Relaxed structures from a DFT study of W at the Σ5 (310)[001] symmetric tilt grain boundary in fcc Cu

They can include metastable forms and reference structures, such as a clean host or a free molecule. Learned potentials proposed many of the starting structures, and made any amorphous part.

A bicrystal and its third vector (Cu159W), relaxed in r2SCAN:
160
Lattice="7.1513 5.6536 -0.0001 -7.1513 5.6536 -0.0001 0 -0.0004 23.1743" pbc="T T T"
Cu 0.903 0.912 -0.001
Cu -4.466 4.726 -0.001
Cu -0.891 4.726 0
Cu 2.687 4.732 0
Cu -2.679 6.564 -0.001
Cu 0.891 6.565 -0.001
Cu 4.472 6.568 -0.001
Cu -0.893 10.386 0
Cu -2.679 3.145 1.144
Cu 0.899 3.144 1.144
Cu -2.679 8.796 1.144
Cu 0.894 8.797 1.144
Cu -0.888 1.417 1.55
Cu -4.463 7.069 1.557
Cu -0.894 7.069 1.557
Cu 2.681 7.071 1.55
Cu -6.255 5.368 2.088
Cu -2.679 5.368 2.09
Cu 0.896 5.368 2.088
Cu 4.472 5.369 2.087
Cu -4.467 3.707 2.691
Cu -0.891 3.707 2.691
Cu 2.683 3.706 2.696
Cu -0.89 9.36 2.695
Cu 0.899 1.964 3.276
Cu -2.679 7.621 3.282
Cu 0.894 7.617 3.276
Cu 4.472 7.617 3.273
Cu -4.464 5.94 3.813
Cu -0.894 5.94 3.813
Cu 2.685 5.942 3.808
Cu 6.26 5.942 3.808
Cu -2.679 4.245 4.371
Cu 0.894 4.249 4.371
Cu 4.472 4.249 4.365
Cu 0.899 9.902 4.371
Cu -0.891 2.547 4.95
Cu 2.685 8.201 4.949
Cu 2.684 2.547 4.953
Cu -0.891 8.201 4.953
Cu 0.899 0.845 5.513
Cu -2.679 6.497 5.52
Cu 0.894 6.498 5.513
Cu 4.472 6.502 5.515
Cu -4.463 4.809 6.071
Cu -0.895 4.809 6.071
Cu 2.689 4.81 6.058
Cu -0.896 10.464 6.058
Cu -2.679 3.107 6.635
Cu 0.894 3.111 6.627
Cu -2.679 8.757 6.63
Cu 0.898 8.765 6.627
Cu -0.892 1.406 7.206
Cu -4.461 7.062 7.213
Cu -0.897 7.062 7.213
Cu 2.685 7.06 7.206
Cu -6.249 5.37 7.762
Cu -2.679 5.368 7.779
Cu 0.89 5.37 7.762
Cu 4.472 5.362 7.769
Cu -4.46 3.688 8.31
Cu -0.898 3.688 8.31
Cu 2.686 3.697 8.296
Cu -0.893 9.35 8.295
Cu 0.9 1.95 8.874
Cu -2.679 7.61 8.912
Cu 0.893 7.604 8.875
Cu 4.472 7.6 8.893
Cu 2.683 5.935 9.477
Cu 6.26 5.935 9.477
Cu -4.454 5.952 9.511
Cu -0.904 5.952 9.512
Cu 0.892 4.247 9.999
Cu 0.901 9.901 9.999
Cu -2.679 4.239 10.059
Cu 4.472 4.252 10.06
Cu -0.874 2.492 10.438
Cu 2.668 2.544 10.439
Cu 2.667 8.146 10.438
Cu -0.875 8.199 10.439
Cu 0.928 0.939 11.588
Cu -4.501 4.702 11.586
Cu -0.857 4.7 11.586
Cu 2.65 4.774 11.586
W -2.678 6.602 11.586
Cu 0.863 6.592 11.584
Cu 4.471 6.584 11.583
Cu -0.858 10.428 11.586
Cu -0.875 2.491 12.734
Cu 2.668 2.545 12.734
Cu 2.668 8.145 12.734
Cu -0.875 8.198 12.733
Cu -2.679 4.24 13.113
Cu 4.472 4.252 13.112
Cu 0.891 4.246 13.173
Cu 0.901 9.9 13.173
Cu 2.683 5.934 13.696
Cu 6.261 5.934 13.696
Cu -4.454 5.952 13.661
Cu -0.905 5.952 13.66
Cu 0.899 1.949 14.297
Cu -2.679 7.61 14.26
Cu 0.893 7.603 14.298
Cu 4.472 7.6 14.279
Cu -4.46 3.688 14.862
Cu -0.898 3.688 14.862
Cu 2.685 3.696 14.877
Cu -0.893 9.35 14.877
Cu -6.248 5.369 15.411
Cu -2.679 5.368 15.393
Cu 0.89 5.369 15.41
Cu 4.472 5.361 15.403
Cu -0.892 1.406 15.967
Cu -4.461 7.062 15.959
Cu -0.897 7.062 15.959
Cu 2.685 7.059 15.967
Cu -2.679 3.106 16.537
Cu 0.895 3.11 16.546
Cu -2.679 8.757 16.543
Cu 0.898 8.764 16.546
Cu -4.463 4.809 17.101
Cu -0.895 4.809 17.101
Cu 2.689 4.81 17.115
Cu -0.896 10.464 17.115
Cu 0.899 0.844 17.659
Cu -2.679 6.496 17.653
Cu 0.894 6.498 17.659
Cu 4.472 6.501 17.658
Cu -0.891 2.547 18.223
Cu 2.684 2.546 18.219
Cu -0.891 8.2 18.219
Cu 2.684 8.2 18.223
Cu -2.679 4.244 18.802
Cu 0.894 4.248 18.802
Cu 4.472 4.249 18.807
Cu 0.899 9.902 18.802
Cu -4.464 5.94 19.36
Cu -0.894 5.94 19.36
Cu 2.685 5.942 19.365
Cu 6.26 5.942 19.365
Cu 0.899 1.963 19.896
Cu -2.679 7.62 19.89
Cu 0.895 7.617 19.896
Cu 4.472 7.616 19.899
Cu -4.467 3.707 20.482
Cu -0.891 3.707 20.482
Cu 2.683 3.705 20.477
Cu -0.89 9.359 20.477
Cu -6.255 5.368 21.085
Cu -2.679 5.368 21.083
Cu 0.897 5.367 21.085
Cu 4.473 5.368 21.086
Cu -0.888 1.417 21.623
Cu -4.463 7.068 21.616
Cu -0.894 7.068 21.616
Cu 2.681 7.07 21.622
Cu -2.679 3.144 22.028
Cu 0.899 3.143 22.029
Cu -2.679 8.796 22.029
Cu 0.894 8.797 22.029

A bicrystal and its third vector (Cu79W), relaxed in r2SCAN:
80
Lattice="3.5757 5.6536 0 -3.5757 5.6536 -0.0001 0.0001 -0.0002 23.1977" pbc="T T T"
Cu -0.895 4.72 0.001
Cu 2.686 4.72 0.001
Cu -2.68 6.562 0.001
Cu 0.896 6.558 0.001
Cu 0.895 3.143 1.145
Cu 0.896 8.794 1.146
Cu -0.892 1.416 1.554
Cu -0.892 7.069 1.553
Cu -2.68 5.366 2.091
Cu 0.896 5.367 2.089
Cu -0.891 3.705 2.697
Cu -0.893 9.358 2.697
Cu 0.896 1.965 3.281
Cu 0.896 7.617 3.282
Cu -0.893 5.942 3.812
Cu 2.684 5.942 3.813
Cu -2.68 4.247 4.371
Cu 0.896 4.252 4.373
Cu -0.891 2.548 4.957
Cu -0.894 8.201 4.957
Cu -2.68 6.497 5.52
Cu 0.896 6.502 5.523
Cu -0.89 4.811 6.068
Cu 2.681 4.811 6.068
Cu 0.896 3.102 6.643
Cu 0.895 8.768 6.628
Cu -0.889 1.406 7.217
Cu -0.895 7.059 7.216
Cu -2.68 5.369 7.771
Cu 0.896 5.365 7.776
Cu -0.893 3.695 8.307
Cu -0.891 9.348 8.307
Cu 0.896 1.927 8.928
Cu 0.896 7.626 8.866
Cu -0.87 5.948 9.515
Cu 2.662 5.948 9.515
Cu 0.896 4.217 10.033
Cu -2.68 4.29 10.037
Cu -0.924 2.526 10.448
Cu -0.86 8.179 10.447
Cu -0.876 4.72 11.6
Cu 2.668 4.72 11.6
W -2.679 6.626 11.6
Cu 0.896 6.569 11.599
Cu -0.924 2.525 12.752
Cu -0.859 8.179 12.752
Cu 0.896 4.217 13.167
Cu -2.68 4.29 13.163
Cu -0.869 5.947 13.685
Cu 2.662 5.948 13.685
Cu 0.896 1.926 14.271
Cu 0.896 7.625 14.334
Cu -0.892 3.694 14.892
Cu -0.89 9.348 14.892
Cu -2.679 5.369 15.429
Cu 0.897 5.364 15.424
Cu -0.889 1.406 15.983
Cu -0.894 7.059 15.983
Cu 0.896 3.102 16.557
Cu 0.896 8.767 16.572
Cu -0.889 4.81 17.131
Cu 2.682 4.81 17.132
Cu -2.679 6.497 17.679
Cu 0.896 6.501 17.677
Cu -0.89 2.547 18.242
Cu -0.893 8.201 18.242
Cu -2.679 4.246 18.829
Cu 0.896 4.252 18.826
Cu -0.892 5.941 19.387
Cu 2.685 5.941 19.387
Cu 0.896 1.964 19.919
Cu 0.896 7.616 19.918
Cu -0.891 3.704 20.503
Cu -0.892 9.358 20.502
Cu -2.68 5.366 21.109
Cu 0.897 5.366 21.11
Cu -0.892 1.416 21.646
Cu -0.892 7.069 21.646
Cu 0.897 3.143 22.055
Cu 0.896 8.794 22.054

A bicrystal and its third vector (Cu39W), relaxed in r2SCAN:
{"group": "P2", "cell": {"a": 3.576, "b": 5.654, "c": 23.243, "beta": 90.0}, "sites": [["Cu", "1a", 0, 0.1683, 0], ["Cu", "1b", 0, 0.1647, 0.5], ["Cu", "1d", 0.5, 0.8397, 0.5], ["Cu", "2e", 0, 0.3449, 0.6162], ["Cu", "2e", 0, 0.7506, 0.1891], ["Cu", "2e", 0, 0.5488, 0.7136], ["Cu", "2e", 0, 0.9488, 0.6643], ["Cu", "2e", 0, 0.9482, 0.9102], ["Cu", "2e", 0, 0.7497, 0.5669], ["Cu", "2e", 0, 0.3456, 0.1423], ["Cu", "2e", 0, 0.148, 0.2385], ["Cu", "2e", 0.0001, 0.5515, 0.95], ["Cu", "2e", 0.4999, 0.4445, 0.4507], ["Cu", "2e", 0.5, 0.6521, 0.3586], ["Cu", "2e", 0.5, 0.0498, 0.8349], ["Cu", "2e", 0.5, 0.4497, 0.786], ["Cu", "2e", 0.5, 0.2478, 0.3116], ["Cu", "2e", 0.5, 0.2461, 0.9326], ["Cu", "2e", 0.5, 0.6544, 0.1162], ["Cu", "2e", 0.5, 0.8495, 0.7379], ["Cu", "2e", 0.5, 0.0506, 0.41], ["W", "1c", 0.5, 0.8274, 0]]}
